Relaxed structures: Fm-3m Ag(111) on Fm-3m MnS(100)

15 cells of Ag(111) on 4 of MnS(100), with [31-4] along [001]; the film is strained by +0.6% and −2.8% in the plane and +1.0% along its normal. The learned potential PET-MAD placed the film on the substrate, for up to three pairs of terminations. DFT then relaxed up to 6 Å on each side of the interface, with the rest of the substrate held and the rest of the film rigid, and the same atoms of each slab alone.

The strained slab of Fm-3m Ag(111) alone (Ag75), relaxed in r2SCAN+rVV10:
75
Lattice="7.2921 7.261 0 -7.2921 7.261 0 0 0 23.04" pbc="T T F"
Ag -1.217 2.016 6.765
Ag 1.216 3.47 6.764
Ag -1.215 4.92 6.765
Ag 3.647 4.921 6.765
Ag -3.646 6.373 6.765
Ag 1.216 6.375 6.763
Ag 6.077 6.373 6.765
Ag -6.076 7.825 6.764
Ag -1.216 7.825 6.764
Ag 3.646 7.825 6.764
Ag -3.645 9.277 6.764
Ag 1.215 9.278 6.764
Ag -1.215 10.73 6.764
Ag 3.646 10.73 6.765
Ag 1.215 12.182 6.764
Ag -0.438 0.565 9.151
Ag 1.993 2.017 9.152
Ag -0.439 3.468 9.151
Ag -2.869 4.921 9.151
Ag 1.993 4.922 9.152
Ag -5.299 6.374 9.153
Ag -0.437 6.373 9.151
Ag 4.424 6.372 9.152
Ag -2.868 7.825 9.152
Ag 1.993 7.826 9.152
Ag -0.439 9.278 9.152
Ag 4.423 9.277 9.151
Ag -2.868 10.73 9.152
Ag 1.992 10.729 9.152
Ag -0.437 12.183 9.152
Ag 0.325 2.017 11.519
Ag -2.105 3.469 11.519
Ag 2.756 3.469 11.519
Ag -4.536 4.921 11.519
Ag 0.325 4.921 11.519
Ag -2.105 6.373 11.519
Ag 2.756 6.373 11.519
Ag -4.536 7.825 11.519
Ag 0.325 7.825 11.519
Ag 5.187 7.825 11.519
Ag -2.105 9.277 11.519
Ag 2.756 9.277 11.519
Ag 0.325 10.73 11.519
Ag -2.105 12.182 11.519
Ag 0.325 13.634 11.519
Ag -1.332 2.015 13.886
Ag 1.098 3.467 13.886
Ag -1.332 4.92 13.886
Ag 3.529 4.92 13.886
Ag -3.763 6.372 13.886
Ag 1.098 6.372 13.886
Ag 5.96 6.372 13.886
Ag -6.194 7.824 13.886
Ag -1.332 7.824 13.886
Ag 3.529 7.824 13.886
Ag -3.763 9.276 13.886
Ag 1.098 9.276 13.886
Ag -1.332 10.728 13.886
Ag 3.529 10.728 13.886
Ag 1.098 12.181 13.886
Ag -0.555 0.564 16.277
Ag 1.876 2.016 16.277
Ag -0.555 3.468 16.277
Ag -2.985 4.92 16.277
Ag 1.876 4.92 16.277
Ag -5.416 6.373 16.277
Ag -0.555 6.373 16.277
Ag 4.307 6.373 16.277
Ag -2.985 7.825 16.277
Ag 1.876 7.825 16.277
Ag -0.555 9.277 16.277
Ag 4.307 9.277 16.277
Ag -2.985 10.729 16.277
Ag 1.876 10.729 16.277
Ag -0.555 12.181 16.277
